Relaxed crystal structures

YAs2O4Cl (P2/c), relaxed in r2SCAN+D4:
{"group": "P2/c", "cell": {"a": 8.213, "b": 5.42, "c": 5.289, "beta": 92.77}, "sites": [["Y", "2e", 0, 0.275, 0.25], ["As", "4g", 0.2888, 0.814, 0.1962], ["O", "4g", 0.1724, 0.0405, 0.9621], ["O", "4g", 0.1434, 0.5954, 0.105], ["Cl", "2f", 0.5, 0.2807, 0.25]]}

Y2AsO3F3 (P-1), relaxed in r2SCAN+D4:
{"group": "P-1", "cell": {"a": 5.597, "b": 5.362, "c": 9.212, "alpha": 101.54, "beta": 87.49, "gamma": 89.33}, "sites": [["Y", "2i", 0.8098, 0.084, 0.1852], ["Y", "2i", 0.3069, 0.5341, 0.1804], ["As", "2i", 0.2265, 0.1734, 0.4047], ["O", "2i", 1.0304, 0.375, 0.329], ["O", "2i", 0.4823, 0.2668, 0.3076], ["O", "2i", 0.1337, 0.9022, 0.2721], ["F", "2i", 0.6334, 0.7473, 0.2334], ["F", "2i", 0.1006, 0.2295, 0.0256], ["F", "2i", 0.6157, 0.2913, 0.0269]]}

Th2AsO5F (P-1), relaxed in r2SCAN+D4:
{"group": "P-1", "cell": {"a": 5.596, "b": 5.589, "c": 9.365, "alpha": 103.8, "beta": 91.04, "gamma": 89.91}, "sites": [["Th", "2i", 0.7582, 0.0613, 0.1534], ["Th", "2i", 0.258, 0.557, 0.154], ["As", "2i", 0.2038, 0.2186, 0.4029], ["O", "2i", -0.0024, 0.3832, 0.3107], ["O", "2i", 0.4468, 0.2798, 0.2945], ["O", "2i", 0.101, 0.9288, 0.2907], ["F", "2i", 0.5965, 0.7757, 0.275], ["O", "2i", 0.0118, 0.2537, 0.0025], ["O", "2i", 0.5158, 0.2517, 0.0032]]}

Th2AsO5F (P-1), relaxed in r2SCAN+rVV10:
{"group": "P-1", "cell": {"a": 5.59, "b": 5.584, "c": 9.296, "alpha": 103.76, "beta": 90.86, "gamma": 89.88}, "sites": [["Th", "2i", 0.7574, 0.0612, 0.1544], ["Th", "2i", 0.2571, 0.5568, 0.155], ["As", "2i", 0.2017, 0.2188, 0.4063], ["O", "2i", 0.9955, 0.3836, 0.313], ["O", "2i", 0.4456, 0.28, 0.2968], ["O", "2i", 0.0996, 0.9287, 0.2926], ["F", "2i", 0.5955, 0.7746, 0.2764], ["O", "2i", 0.0113, 0.2537, 0.0026], ["O", "2i", 0.5153, 0.2515, 0.0031]]}

Al3AsO6 (P-3), relaxed in r2SCAN+D4:
{"group": "P-3", "cell": {"a": 4.745, "c": 10.666}, "sites": [["Al", "2d", "1/3", "2/3", 0.0252], ["Al", "2c", 0, 0, 0.1899], ["Al", "2d", "2/3", "1/3", 0.2178], ["As", "2d", "1/3", "2/3", 0.3792], ["O", "6g", 0.3564, 0.3283, 0.1014], ["O", "6g", 0.3234, 0.9957, 0.3001]]}

Ga3AsO6 (P-3), relaxed in r2SCAN+D4:
{"group": "P-3", "cell": {"a": 4.932, "c": 10.764}, "sites": [["Ga", "2d", "1/3", "2/3", 0.031], ["Ga", "2c", 0, 0, 0.1921], ["Ga", "2d", "2/3", "1/3", 0.2274], ["As", "2d", "1/3", "2/3", 0.3851], ["O", "6g", 0.3577, 0.3259, 0.1039], ["O", "6g", 0.3199, 0.9846, 0.3084]]}

ScGa2AsO6 (P-3), relaxed in r2SCAN+D4:
{"group": "P-3", "cell": {"a": 5.036, "c": 10.818}, "sites": [["Sc", "2d", "1/3", "2/3", 0.0382], ["Ga", "2c", 0, 0, 0.201], ["Ga", "2d", "2/3", "1/3", 0.23], ["As", "2d", "1/3", "2/3", 0.3876], ["O", "6g", 0.3518, 0.3061, 0.1104], ["O", "6g", 0.3242, 0.9823, 0.3113]]}

Ga3AsO6 (Pm), relaxed in r2SCAN+D4:
{"group": "Pm", "cell": {"a": 7.912, "b": 5.833, "c": 8.085, "beta": 90.42}, "sites": [["Ga", "2c", 0.5, 0.2575, 0], ["Ga", "2c", -0.0076, 0.2556, 0.5049], ["Ga", "1b", 0.343, 0.5, 0.3469], ["Ga", "1b", 0.6467, 0.5, 0.6673], ["Ga", "1b", 0.1526, 0.5, 0.8454], ["Ga", "1b", 0.85, 0.5, 0.1629], ["Ga", "1a", 0.2489, 0, 0.2399], ["As", "1a", 0.7989, 0, 0.8082], ["As", "1a", 0.2918, 0, 0.7062], ["As", "1a", 0.6955, 0, 0.3066], ["O", "1b", 0.0121, 0.5, 0.0139], ["O", "1b", 0.4948, 0.5, 0.507], ["O", "2c", 0.3588, 0.257, 0.1998], ["O", "2c", 0.6423, 0.2283, 0.7965], ["O", "2c", 0.1374, 0.2315, 0.7135], ["O", "2c", 0.8492, 0.2317, 0.2974], ["O", "1b", 0.1191, 0.5, 0.4065], ["O", "1b", 0.87, 0.5, 0.6052], ["O", "1b", 0.3803, 0.5, 0.8907], ["O", "1b", 0.6318, 0.5, 0.0912], ["O", "1a", 0.1261, 0, 0.4223], ["O", "1a", 0.8487, 0, 0.5908], ["O", "1a", 0.3454, 0, 0.9248], ["O", "1a", 0.6395, 0, 0.0887]]}

Ga3AsO6 (P-3), relaxed in r2SCAN+D4:
{"group": "P-3", "cell": {"a": 4.933, "c": 21.541}, "sites": [["Ga", "2d", "1/3", "2/3", 0.0138], ["Ga", "2c", 0, 0, 0.0895], ["Ga", "2d", "2/3", "1/3", 0.1184], ["Ga", "2d", "1/3", "2/3", 0.2004], ["Ga", "2c", 0, 0, 0.2178], ["Ga", "2d", "1/3", "2/3", 0.5001], ["As", "2d", "2/3", "1/3", 0.2967], ["As", "2c", 0, 0, 0.4124], ["O", "6g", 0.3636, 0.3328, 0.052], ["O", "6g", 0.3024, 0.9923, 0.156], ["O", "6g", 0.3482, 0.3464, 0.2584], ["O", "6g", 0.3292, -0.0006, 0.4498]]}
